Relaxed structures from a DFT study of an interstitial O2 molecule in amorphous In-Ga-Zn oxide (In:Ga:Zn = 1:2:1)

They can include metastable forms and reference structures, such as a clean host or a free molecule. Learned potentials proposed many of the starting structures, and made any amorphous part.

A periodic cell (Ga36In18O101Zn18, net moment 2 μB), relaxed in r2SCAN:
173
Lattice="13.0226 0 0 0 13.0226 0 0 0 13.0226" pbc="T T T"
O 11.008 12.944 0.115
O 0.869 12.133 0.211
Zn 7.056 1.545 0.28
O 2.077 6.528 0.411
O 6.5 9.179 0.424
Ga 5.978 7.408 0.539
Zn 9.004 6.885 0.703
O 4.053 11.108 0.75
O 10.867 2.892 0.864
O 7.307 3.567 0.953
Ga 10.893 9.15 0.999
O 6.01 12.999 1.043
Zn 2.196 11.011 1.121
O 1.449 9.281 1.359
O 8.612 1.221 1.539
O 11.938 7.67 1.548
O 9.887 5.381 1.631
In 12.331 12.191 1.601
O 4.533 2.436 1.701
O 9.277 8.547 1.718
In 5.931 10.826 1.759
In 5.519 4.429 2.046
In 9.108 3.214 2.095
O 11.655 10.368 2.107
In 1.606 5.577 2.172
O 5.673 6.598 2.165
O 8.058 11.357 2.186
Zn 12.416 2.909 2.302
Ga 11.467 6.084 2.331
O 12.759 4.801 2.425
Zn 5.032 0.651 2.647
O 1.356 2.322 2.61
O 3.3 4.607 2.691
Zn 0.239 8.611 2.703
Ga 8.206 0.057 2.859
O 12.246 0.868 2.933
Ga 3.119 2.79 2.928
Ga 8.46 9.679 2.924
O 1.036 11.918 3.046
O 6.701 9.228 3.159
O 1.137 7.023 3.541
O 5.123 11.729 3.533
Ga 1.121 0.744 3.554
O 10.703 3.059 3.593
Ga 5.636 7.819 3.594
O 4.035 8.718 3.72
O 6.758 0.796 3.805
O 3.442 1.163 3.803
O 8.084 3.937 3.834
O 5.28 3.702 4.013
O 9.63 0.072 4.088
Ga 10.969 1.34 4.244
O 11.116 6.438 4.182
Zn 3.738 10.615 4.288
O 9.486 9.764 4.439
O 12.572 9.139 4.524
Ga 0.334 10.845 4.471
Zn 10.769 8.384 4.638
In 9.718 4.848 4.739
In 2.596 7.767 4.854
In 6.818 2.661 4.991
O 5.907 6.666 4.98
O 1.976 10.182 5.059
Ga 5.949 12.457 5.106
Ga 4.928 5.1 5.175
Zn 12.902 6.016 5.221
O 1.216 0.787 5.382
O 0.617 4.217 5.497
O 3.251 5.666 5.548
In 9.747 11.553 5.471
O 12.133 11.708 5.536
O 7.495 11.681 5.76
In 3.281 0.85 5.914
O 11.612 1.336 5.944
O 8.929 6.348 6.048
O 4.066 11.884 5.952
O 5.611 1.019 6.176
O 1.081 7.242 6.2
Zn 12.24 3.167 6.301
O 10.375 3.77 6.314
Ga 2.213 4.323 6.356
Zn 7.086 6.161 6.508
Ga 12.884 0.071 6.605
O 8.049 2.079 6.558
O 3.304 2.845 6.596
O 6 4.411 6.555
O 3.588 8.631 6.625
Zn 12.853 8.699 6.575
O 10.869 8.622 6.867
O 11.834 6.059 7.077
In 2.627 10.633 7.085
Ga 10.227 6.829 7.263
Ga 9.425 2.889 7.53
Zn 7.185 10.949 7.527
O 10.188 11.567 7.519
O 1.433 12.415 7.512
Ga 6.936 1.001 7.589
Zn 4.861 3.268 7.728
O 6.52 7.515 7.82
Ga 5.003 8.526 7.781
O 1.058 9.367 7.929
In 2.187 7.312 7.965
O 2.076 5.101 8.075
O 8.417 9.56 8.075
O 5.446 10.276 8.145
O 12.402 3.313 8.202
Ga 10.218 9.832 8.155
O 12.228 0.323 8.47
O 7.355 12.567 8.56
O 9.452 1.458 8.712
O 6.09 2.1 8.764
In 12.851 5.253 8.758
Ga 10.435 12.953 8.783
O 9.22 6.878 8.896
O 9.09 4.033 8.959
Ga 7.82 8.099 8.959
O 3.891 7.813 9.063
O 2.882 11.069 9.204
Ga 1.3 12.166 9.346
O 5.791 5.549 9.42
O 0.729 7.036 9.438
O 4.035 3.41 9.583
In 12.794 2.049 9.724
Ga 4.611 10.872 9.71
Ga 2.614 4.52 9.811
O 10.918 9.348 9.791
Ga 9.637 5.413 10.022
In 0.718 9.014 10.052
O 11.404 5.809 10.181
O 6.328 6.246 10.245
O 0.955 3.854 10.322
O 0.293 11.002 10.345
O 1.239 0.655 10.43
Ga 5.518 2.679 10.399
O 10.163 12.157 10.408
Zn 7.052 12.742 10.421
In 8.928 2.579 10.53
O 5.115 12.384 10.583
O 8.002 8.646 10.749
O 3.174 5.951 10.786
O 5.175 9.444 10.79
O 7.002 3.608 10.918
Ga 3.891 7.928 10.898
O 11.025 2.195 10.959
Zn 11.583 11.033 10.971
Ga 9.813 8.829 11.187
O 2.387 8.854 11.413
O 8.105 0.961 11.639
O 9.189 4.6 11.661
Ga 11.99 6.708 11.703
Ga 6.746 9.681 11.703
O 7.466 11.341 11.796
O 12.893 8.27 11.932
O 5.285 1.826 12.017
O 10.255 7.365 12.192
Ga 1.315 0.614 12.302
Zn 0.722 3.912 12.276
In 9.238 12.234 12.338
Ga 7.087 4.624 12.428
O 10.359 10.15 12.439
O 4.534 7.253 12.495
In 4.589 12.721 12.538
Ga 3.513 5.603 12.557
Ga 11.394 1.651 12.66
O 0.186 2.01 12.708
O 12.43 5.254 12.71
O 2.593 3.922 12.796
O 2.985 0.983 12.885
Zn 10.665 4.548 12.887
O 7.366 6.391 12.891
Ga 1.501 8.213 12.915
Ga 3.895 2.651 12.987
O 5.102 4.586 12.954

A periodic cell (Ga36In18O101Zn18, net moment 2 μB), relaxed in HSE06:
173
Lattice="13.0226 0 0 0 13.0226 0 0 0 13.0226" pbc="T T T"
O 10.99 12.954 0.124
O 0.864 12.144 0.216
Zn 7.073 1.546 0.287
O 2.094 6.522 0.422
O 6.475 9.191 0.418
Ga 5.972 7.414 0.538
Zn 9.009 6.884 0.706
O 4.061 11.13 0.758
O 10.858 2.89 0.868
O 7.303 3.58 0.972
Ga 10.877 9.157 1.003
O 6.011 13.004 1.042
Zn 2.196 10.993 1.075
O 1.441 9.275 1.333
O 8.603 1.248 1.574
O 9.898 5.385 1.634
O 11.916 7.677 1.559
In 12.323 12.183 1.589
O 4.511 2.438 1.685
O 9.259 8.563 1.709
In 5.926 10.835 1.772
In 5.485 4.431 2.036
In 9.109 3.228 2.108
O 11.639 10.378 2.094
In 1.624 5.596 2.187
O 5.644 6.603 2.158
O 8.034 11.364 2.223
Zn 12.408 2.924 2.311
Ga 11.473 6.083 2.338
O 12.781 4.817 2.402
O 1.335 2.281 2.627
Zn 5.051 0.666 2.654
O 3.279 4.574 2.696
Zn 0.241 8.609 2.692
Ga 8.207 0.064 2.872
O 12.216 0.848 2.925
Ga 3.091 2.762 2.905
Ga 8.448 9.682 2.93
O 6.692 9.22 3.144
O 0.997 11.91 3.055
O 1.167 7.045 3.534
O 5.131 11.73 3.547
Ga 1.05 0.722 3.569
O 10.718 3.062 3.592
Ga 5.629 7.818 3.588
O 4.035 8.718 3.746
O 6.765 0.806 3.818
O 3.495 1.194 3.813
O 8.127 3.924 3.862
O 5.331 3.738 3.998
O 9.619 0.08 4.112
Ga 10.96 1.343 4.242
O 11.119 6.425 4.187
Zn 3.749 10.614 4.322
O 9.482 9.765 4.437
O 12.576 9.141 4.52
Ga 0.329 10.846 4.483
Zn 10.776 8.392 4.646
In 9.734 4.846 4.763
In 2.6 7.77 4.866
In 6.827 2.671 4.987
O 5.912 6.675 4.973
O 1.969 10.19 5.076
Ga 5.961 12.467 5.102
Ga 4.941 5.107 5.171
Zn 12.9 6.008 5.251
O 1.238 0.741 5.382
O 0.624 4.217 5.511
O 3.26 5.66 5.535
In 9.731 11.549 5.466
O 12.123 11.698 5.545
O 7.492 11.675 5.758
In 3.298 0.86 5.886
O 11.653 1.339 5.913
O 4.052 11.895 5.967
O 8.941 6.339 6.061
O 5.614 1.015 6.174
O 1.09 7.244 6.201
Zn 12.242 3.164 6.32
O 10.368 3.746 6.32
Ga 2.224 4.325 6.354
Zn 7.086 6.181 6.501
Ga 12.88 0.056 6.607
O 8.024 2.097 6.572
O 3.297 2.836 6.598
O 5.995 4.417 6.553
O 3.587 8.635 6.635
Zn 12.869 8.706 6.581
O 10.877 8.62 6.875
O 11.829 6.053 7.088
In 2.616 10.643 7.09
Ga 10.232 6.834 7.273
Ga 9.399 2.897 7.541
Zn 7.183 10.958 7.533
O 10.174 11.57 7.508
O 1.393 12.38 7.529
Ga 6.918 1.01 7.593
Zn 4.854 3.27 7.728
O 6.519 7.528 7.827
Ga 5 8.534 7.79
O 1.08 9.354 7.94
In 2.196 7.309 7.959
O 2.091 5.106 8.069
O 8.416 9.559 8.064
Ga 10.21 9.837 8.144
O 12.423 3.325 8.214
O 5.448 10.276 8.156
O 12.205 0.35 8.45
O 7.346 12.58 8.559
O 9.445 1.467 8.719
O 6.073 2.097 8.772
In 12.859 5.255 8.759
Ga 10.427 12.963 8.764
O 9.216 6.876 8.896
O 9.086 4.033 8.97
Ga 7.827 8.105 8.954
O 3.891 7.81 9.063
O 2.896 11.088 9.199
O 5.827 5.532 9.387
O 0.74 7.032 9.416
Ga 1.304 12.151 9.356
O 4.043 3.426 9.591
In 12.781 2.046 9.717
Ga 4.614 10.874 9.715
Ga 2.615 4.522 9.806
O 10.886 9.347 9.782
Ga 9.644 5.413 10.022
In 0.752 8.995 10.051
O 11.405 5.822 10.162
O 6.314 6.219 10.225
O 0.963 3.845 10.31
O 0.304 10.971 10.337
O 1.201 0.642 10.43
Ga 5.523 2.694 10.402
O 10.195 12.158 10.387
Zn 7.049 12.744 10.424
In 8.938 2.587 10.54
O 5.125 12.364 10.614
O 7.995 8.646 10.744
O 3.169 5.952 10.783
O 5.178 9.445 10.789
O 7.009 3.605 10.941
Ga 3.899 7.926 10.895
Zn 11.585 10.991 10.938
O 11.028 2.188 10.964
Ga 9.801 8.823 11.186
O 2.396 8.844 11.415
O 8.123 0.963 11.638
O 9.202 4.598 11.653
Ga 11.981 6.703 11.694
Ga 6.745 9.687 11.703
O 7.505 11.329 11.776
O 12.912 8.243 11.91
O 5.282 1.833 12.01
O 10.252 7.361 12.182
Ga 1.305 0.617 12.297
Zn 0.726 3.909 12.26
In 9.266 12.234 12.283
Ga 7.076 4.624 12.448
O 10.366 10.138 12.428
Ga 3.515 5.601 12.547
O 4.543 7.245 12.482
In 4.593 12.733 12.549
Ga 11.393 1.654 12.668
O 0.182 2.009 12.712
O 12.427 5.25 12.686
O 2.983 0.98 12.845
O 2.602 3.92 12.776
Zn 10.667 4.546 12.895
O 7.362 6.39 12.905
Ga 1.504 8.191 12.905
Ga 3.889 2.644 12.971
O 5.101 4.594 12.958

A periodic cell (Ga36In18O101Zn18, charge -1, net moment 1 μB), relaxed in r2SCAN:
173
Lattice="13.0226 0 0 0 13.0226 0 0 0 13.0226" pbc="T T T"
O 11.022 12.948 0.135
Zn 7.046 1.55 0.285
O 0.878 12.125 0.282
O 2.1 6.527 0.446
O 6.506 9.192 0.44
Ga 5.995 7.418 0.561
Zn 9.004 6.869 0.723
O 4.048 11.112 0.787
O 10.87 2.874 0.859
O 7.321 3.567 0.94
Ga 10.896 9.128 0.993
O 6.004 13.004 1.045
Zn 2.196 11.021 1.221
O 1.472 9.271 1.415
O 8.605 1.203 1.533
O 9.899 5.373 1.64
O 11.946 7.655 1.572
In 12.325 12.189 1.646
O 4.537 2.425 1.723
O 9.277 8.539 1.73
In 5.927 10.823 1.787
In 9.122 3.195 2.089
In 5.542 4.427 2.069
O 11.659 10.347 2.108
In 1.618 5.554 2.194
O 5.712 6.599 2.186
O 8.057 11.357 2.205
Zn 12.447 2.871 2.295
Ga 11.484 6.062 2.342
O 12.771 4.772 2.43
Zn 5.04 0.645 2.673
O 1.388 2.316 2.694
O 3.318 4.601 2.722
Zn 0.234 8.601 2.734
Ga 8.206 0.059 2.876
Ga 8.463 9.674 2.933
O 12.278 0.863 2.967
Ga 3.158 2.785 2.998
O 1.054 11.898 3.077
O 6.707 9.219 3.174
Ga 1.171 0.722 3.624
O 10.707 3.054 3.581
O 1.137 7.005 3.553
Ga 5.648 7.809 3.631
O 5.133 11.73 3.552
O 4.052 8.723 3.729
O 6.763 0.8 3.818
O 8.088 3.935 3.813
O 3.464 1.147 3.856
O 5.316 3.708 4.016
O 9.633 0.092 4.096
O 11.125 6.427 4.19
Ga 10.986 1.351 4.26
Zn 3.75 10.621 4.33
O 9.485 9.753 4.447
Ga 0.33 10.832 4.503
O 12.572 9.124 4.558
In 9.704 4.857 4.726
Zn 10.77 8.377 4.653
In 2.607 7.77 4.859
In 6.842 2.664 5.015
O 5.918 6.66 5.017
O 1.976 10.144 5.063
Ga 5.943 12.453 5.14
Ga 4.926 5.071 5.216
Zn 12.91 6.006 5.228
O 12.053 11.738 5.445
O 1.266 0.676 5.45
O 0.624 4.214 5.547
In 9.76 11.551 5.463
O 3.273 5.736 5.559
O 7.503 11.666 5.758
O 11.65 1.369 5.948
In 3.344 0.924 6.013
O 8.933 6.375 6.047
O 4.081 11.877 5.978
O 5.662 1.018 6.207
O 1.089 7.227 6.197
O 3.559 3.06 6.305
O 10.38 3.793 6.289
Ga 2.251 4.346 6.344
Zn 12.256 3.189 6.388
Ga 12.846 0.028 6.608
O 8.102 2.094 6.567
O 6.086 4.417 6.55
Zn 7.101 6.155 6.554
O 3.623 8.618 6.636
Zn 12.845 8.647 6.627
O 10.86 8.635 6.881
O 11.852 6.11 7.106
In 2.624 10.584 7.093
Ga 10.223 6.837 7.274
Zn 7.182 10.947 7.525
O 10.157 11.566 7.534
O 1.119 12.02 7.517
Ga 6.999 1.026 7.618
Ga 9.496 2.905 7.555
Zn 4.914 3.31 7.723
Ga 5.008 8.475 7.826
In 2.178 7.279 7.973
O 6.46 7.362 8
O 1.1 9.242 7.978
O 2.565 1.109 8.134
O 1.621 2.035 8.061
O 2.063 5.086 8.072
O 8.383 9.51 8.053
Ga 10.18 9.832 8.163
O 5.481 10.221 8.181
O 12.102 3.385 8.307
O 12.175 0.356 8.448
O 7.351 12.555 8.569
O 9.403 1.455 8.727
O 6.105 2.103 8.78
In 12.823 5.255 8.803
Ga 10.414 12.963 8.802
O 9.218 6.873 8.908
O 9.092 4.041 8.966
Ga 7.808 8.073 8.992
O 3.853 7.826 9.093
O 2.902 11.098 9.186
Ga 1.279 12.125 9.353
O 4.101 3.521 9.543
O 0.767 6.975 9.515
In 12.879 2.043 9.632
Ga 4.616 10.86 9.715
Ga 2.621 4.54 9.806
O 10.873 9.348 9.8
Ga 9.645 5.41 10.03
In 0.75 8.967 10.092
O 11.389 5.873 10.217
O 0.963 3.867 10.321
Ga 5.536 2.747 10.393
O 0.302 10.94 10.386
O 10.16 12.157 10.425
Zn 7.052 12.756 10.43
O 1.116 0.554 10.514
In 8.957 2.6 10.547
O 5.129 12.36 10.609
O 3.194 5.948 10.812
O 7.988 8.628 10.776
O 5.17 9.44 10.816
O 11.063 2.181 10.948
O 6.992 3.733 10.867
Ga 3.897 7.903 10.922
Zn 11.583 11.024 10.964
Ga 9.798 8.837 11.214
O 2.41 8.844 11.459
O 8.1 0.988 11.638
O 9.216 4.593 11.672
Ga 11.999 6.72 11.749
Ga 6.742 9.695 11.718
O 7.486 11.347 11.8
O 5.293 1.865 12.003
O 12.911 8.273 11.984
Zn 0.727 3.891 12.275
O 10.275 7.407 12.257
Ga 1.297 0.594 12.352
Ga 7.063 4.641 12.434
In 9.248 12.253 12.357
O 4.56 7.242 12.513
O 10.351 10.161 12.453
Ga 11.423 1.647 12.644
Ga 3.523 5.598 12.582
In 4.583 12.712 12.55
O 12.447 5.25 12.724
O 0.209 2.015 12.813
O 2.6 3.917 12.808
O 2.99 0.982 12.868
Zn 10.687 4.533 12.895
O 7.372 6.409 12.868
Ga 3.9 2.645 13.009
O 5.106 4.59 12.993
Ga 1.524 8.218 12.963

A periodic cell (Ga36In18O101Zn18, charge -1, net moment 1 μB), relaxed in HSE06:
173
Lattice="13.0226 0 0 0 13.0226 0 0 0 13.0226" pbc="T T T"
O 11 12.957 0.141
Zn 7.066 1.55 0.294
O 0.87 12.138 0.284
O 6.478 9.204 0.434
O 2.127 6.525 0.464
Ga 5.992 7.423 0.562
Zn 9.015 6.868 0.729
O 4.052 11.134 0.797
O 10.866 2.87 0.864
O 7.316 3.581 0.96
Ga 10.88 9.138 1.003
O 6.004 13.011 1.042
Zn 2.191 11.008 1.184
O 1.462 9.267 1.389
O 8.595 1.234 1.576
O 9.913 5.374 1.643
O 11.922 7.663 1.584
In 12.314 12.183 1.629
O 4.512 2.425 1.708
O 9.26 8.556 1.724
In 5.922 10.832 1.797
In 9.125 3.209 2.103
In 5.503 4.428 2.059
O 11.642 10.36 2.099
In 1.636 5.575 2.212
O 5.676 6.605 2.179
O 8.033 11.365 2.242
Zn 12.435 2.888 2.311
O 12.793 4.791 2.408
Ga 11.49 6.063 2.353
Zn 5.054 0.656 2.683
O 1.361 2.271 2.703
O 3.293 4.564 2.729
Zn 0.237 8.597 2.723
Ga 8.203 0.068 2.893
Ga 8.45 9.679 2.94
O 12.248 0.836 2.96
Ga 3.122 2.752 2.974
O 1.02 11.887 3.079
O 6.698 9.213 3.158
O 1.164 7.028 3.548
Ga 1.097 0.696 3.633
O 10.726 3.053 3.58
Ga 5.637 7.812 3.624
O 5.138 11.73 3.56
O 6.764 0.808 3.834
O 8.135 3.917 3.847
O 4.048 8.725 3.751
O 3.507 1.174 3.868
O 5.366 3.75 4.005
O 9.62 0.099 4.125
O 11.125 6.415 4.197
Ga 10.977 1.35 4.258
O 9.479 9.754 4.448
Zn 3.756 10.621 4.354
Ga 0.322 10.832 4.509
O 12.572 9.126 4.552
Zn 10.774 8.385 4.662
In 9.723 4.852 4.757
In 2.607 7.778 4.872
In 6.846 2.672 5.009
O 5.926 6.676 5.011
O 1.965 10.152 5.077
Ga 5.943 12.455 5.141
Ga 4.941 5.087 5.21
Zn 12.902 6.001 5.266
O 1.282 0.635 5.443
O 3.282 5.741 5.538
In 9.746 11.547 5.461
O 12.045 11.726 5.458
O 0.63 4.218 5.559
O 7.494 11.659 5.76
O 11.694 1.367 5.917
In 3.349 0.932 5.995
O 4.071 11.882 5.983
O 8.945 6.361 6.064
O 5.652 1.012 6.204
O 1.091 7.234 6.198
O 3.555 3.063 6.309
O 10.373 3.754 6.296
Ga 2.264 4.36 6.335
Zn 12.26 3.181 6.403
Ga 12.849 0.016 6.607
O 8.062 2.106 6.583
O 6.081 4.435 6.55
Zn 7.099 6.175 6.552
O 3.618 8.627 6.646
Zn 12.858 8.664 6.632
O 10.866 8.632 6.893
O 11.842 6.097 7.116
In 2.616 10.595 7.093
Ga 10.226 6.842 7.288
Zn 7.181 10.953 7.535
O 10.14 11.564 7.524
O 1.101 12.004 7.531
Ga 6.959 1.031 7.621
Ga 9.454 2.905 7.56
Zn 4.91 3.334 7.726
Ga 5.004 8.483 7.832
In 2.185 7.283 7.966
O 6.46 7.378 8.002
O 1.116 9.239 7.987
O 2.589 1.107 8.118
O 1.642 1.999 8.06
O 2.082 5.1 8.061
O 8.377 9.506 8.058
Ga 10.168 9.833 8.158
O 5.478 10.223 8.187
O 12.141 3.394 8.316
O 12.162 0.375 8.425
O 7.331 12.569 8.57
O 9.401 1.459 8.731
O 6.084 2.11 8.787
In 12.832 5.259 8.803
Ga 10.413 12.971 8.782
O 9.212 6.866 8.911
O 9.091 4.036 8.977
Ga 7.808 8.071 8.997
O 3.856 7.812 9.088
O 2.912 11.104 9.179
Ga 1.284 12.105 9.357
O 0.773 6.976 9.488
In 12.881 2.036 9.625
O 4.123 3.568 9.551
Ga 4.617 10.858 9.719
Ga 2.624 4.556 9.797
O 10.844 9.344 9.794
Ga 9.654 5.406 10.031
In 0.787 8.95 10.093
O 11.392 5.886 10.197
O 0.98 3.86 10.304
Ga 5.543 2.772 10.396
O 0.317 10.91 10.382
O 10.196 12.152 10.4
Zn 7.044 12.759 10.435
O 1.094 0.537 10.502
In 8.974 2.602 10.555
O 5.134 12.334 10.642
O 3.174 5.96 10.816
O 7.983 8.62 10.78
O 5.178 9.435 10.806
O 7.007 3.732 10.891
Ga 3.908 7.897 10.914
Zn 11.589 10.98 10.933
O 11.066 2.169 10.95
Ga 9.789 8.827 11.215
O 2.424 8.835 11.461
O 8.118 0.988 11.639
O 9.238 4.587 11.663
Ga 11.992 6.714 11.738
Ga 6.741 9.698 11.717
O 7.522 11.332 11.777
O 5.288 1.876 11.992
O 12.935 8.242 11.964
O 10.276 7.399 12.248
Ga 1.29 0.592 12.338
Zn 0.737 3.888 12.254
In 9.276 12.249 12.294
O 10.36 10.147 12.443
Ga 7.052 4.643 12.454
O 4.581 7.227 12.491
Ga 11.422 1.649 12.649
Ga 3.526 5.597 12.573
In 4.584 12.721 12.562
O 12.45 5.243 12.697
O 2.987 0.976 12.83
O 0.207 2.011 12.791
O 2.613 3.916 12.787
Zn 10.695 4.529 12.905
O 7.373 6.406 12.892
Ga 3.892 2.634 12.992
O 5.107 4.599 12.997
Ga 1.532 8.198 12.954

A periodic cell (Ga36In18O101Zn18, charge -2), relaxed in r2SCAN:
173
Lattice="13.0226 0 0 0 13.0226 0 0 0 13.0226" pbc="T T T"
O 11.046 12.885 0.135
O 0.915 12.128 0.229
Zn 7.079 1.565 0.258
O 2.141 6.507 0.424
O 6.49 9.14 0.448
O 7.326 6.171 0.467
Ga 5.948 7.38 0.595
O 4.109 11.097 0.699
O 10.935 2.827 0.921
O 7.327 3.491 0.896
Zn 9.02 6.845 0.887
Ga 10.899 9.04 0.953
Zn 2.258 10.956 1.005
O 6.039 13.012 1.06
O 1.505 9.261 1.315
O 8.673 1.15 1.536
O 11.979 7.603 1.579
In 12.364 12.117 1.609
O 4.552 2.425 1.691
O 9.97 5.322 1.727
O 9.324 8.521 1.835
In 5.953 10.826 1.752
In 5.596 4.44 1.97
O 11.749 10.25 2.045
In 9.115 3.17 2.069
In 1.665 5.608 2.206
O 5.335 6.629 2.17
O 8.069 11.33 2.224
Zn 12.446 2.876 2.342
Ga 11.553 6.039 2.401
O 12.841 4.759 2.467
O 1.358 2.24 2.619
Zn 5.072 0.669 2.651
O 3.291 4.556 2.732
Zn 0.23 8.672 2.662
Ga 8.229 0.037 2.882
Ga 3.123 2.748 2.896
O 12.231 0.8 2.964
Ga 8.445 9.654 2.977
O 1.009 11.876 3.089
O 6.682 9.195 3.158
O 1.166 7.102 3.49
O 5.131 11.725 3.534
Ga 1.089 0.693 3.585
O 10.719 3.018 3.609
Ga 5.546 7.83 3.581
O 6.79 0.781 3.824
O 3.49 1.161 3.815
O 8.102 3.88 3.811
O 3.994 8.785 3.772
O 5.329 3.7 3.947
O 9.626 0.036 4.149
O 11.152 6.405 4.235
Ga 10.97 1.305 4.274
Zn 3.706 10.658 4.314
O 12.554 9.135 4.541
O 9.477 9.75 4.483
Ga 0.306 10.833 4.522
Zn 10.766 8.363 4.643
In 9.724 4.796 4.718
O 5.886 6.618 4.887
In 2.534 7.805 4.871
In 6.812 2.668 5.007
Ga 4.884 5.079 5.094
O 1.944 10.198 5.112
Ga 5.958 12.437 5.107
O 1.234 0.732 5.407
Zn 12.827 5.965 5.364
O 0.587 4.181 5.533
O 3.221 5.657 5.537
In 9.713 11.518 5.545
O 12.104 11.682 5.598
O 7.469 11.637 5.806
In 3.308 0.863 5.911
O 11.642 1.315 5.964
O 8.911 6.3 5.978
O 4.041 11.882 5.958
O 5.605 0.993 6.161
O 1.013 7.242 6.211
O 10.334 3.707 6.309
Zn 12.208 3.153 6.36
Ga 2.194 4.323 6.37
Zn 7.051 6.171 6.438
O 5.971 4.396 6.49
Ga 12.88 0.04 6.647
O 8.013 2.08 6.603
O 3.293 2.849 6.61
O 3.492 8.618 6.634
Zn 12.803 8.72 6.614
O 10.826 8.612 6.874
O 11.77 6.003 7.134
In 2.623 10.623 7.127
Ga 10.166 6.811 7.237
Ga 6.897 0.977 7.608
Ga 9.392 2.893 7.584
O 6.498 7.62 7.558
Zn 7.146 10.874 7.584
O 10.13 11.484 7.588
O 1.407 12.388 7.563
Zn 4.856 3.347 7.736
Ga 4.957 8.499 7.726
In 2.117 7.282 7.989
O 1.024 9.352 7.971
O 2.025 5.094 8.078
O 5.329 10.28 8.102
O 8.304 9.476 8.202
Ga 10.097 9.723 8.232
O 12.316 3.297 8.265
O 12.192 0.28 8.502
O 7.327 12.539 8.574
O 9.441 1.427 8.732
O 5.979 2.059 8.732
O 9.243 6.938 8.818
Ga 10.392 12.901 8.813
In 12.678 5.237 8.893
O 9.141 4.015 9.024
O 3.874 7.761 9.022
Ga 7.646 7.912 9.045
O 2.852 11.044 9.249
O 0.628 7.009 9.445
Ga 1.287 12.13 9.393
O 4.066 3.514 9.586
In 12.786 2.005 9.742
Ga 4.595 10.844 9.721
Ga 2.578 4.536 9.802
O 10.935 9.324 9.838
O 6.702 6.559 9.961
Ga 9.355 5.499 10.101
In 0.682 8.987 10.084
O 0.921 3.844 10.327
O 11.205 5.831 10.312
O 1.25 0.639 10.45
Ga 5.528 2.706 10.38
O 0.285 10.983 10.416
O 10.107 12.123 10.444
Zn 7.067 12.71 10.45
In 8.991 2.543 10.58
O 5.116 12.366 10.561
O 3.083 5.965 10.796
Ga 3.953 7.858 10.849
O 8.053 8.805 10.789
O 5.177 9.431 10.787
O 7.056 3.476 10.93
O 7.723 6.101 10.907
O 11.063 2.09 10.993
Zn 11.558 11.041 10.995
Ga 9.798 8.861 11.237
O 2.415 8.785 11.375
O 8.136 0.914 11.665
Ga 6.739 9.675 11.729
O 9.252 4.4 11.826
Ga 11.927 6.71 11.774
O 7.374 11.377 11.934
O 5.277 1.79 11.968
O 12.903 8.24 11.97
Ga 1.361 0.617 12.327
Zn 0.734 3.898 12.293
Ga 7.29 4.689 12.307
O 4.619 7.178 12.423
O 10.283 7.501 12.413
In 9.217 12.206 12.411
Ga 3.54 5.568 12.534
O 10.351 10.19 12.484
In 4.644 12.741 12.524
Ga 11.434 1.593 12.704
O 0.216 1.993 12.73
O 12.468 5.258 12.742
O 2.587 3.893 12.783
O 3.023 0.981 12.904
O 5.076 4.505 12.912
Ga 1.548 8.162 12.891
Ga 3.953 2.679 12.968
Zn 10.745 4.499 12.963
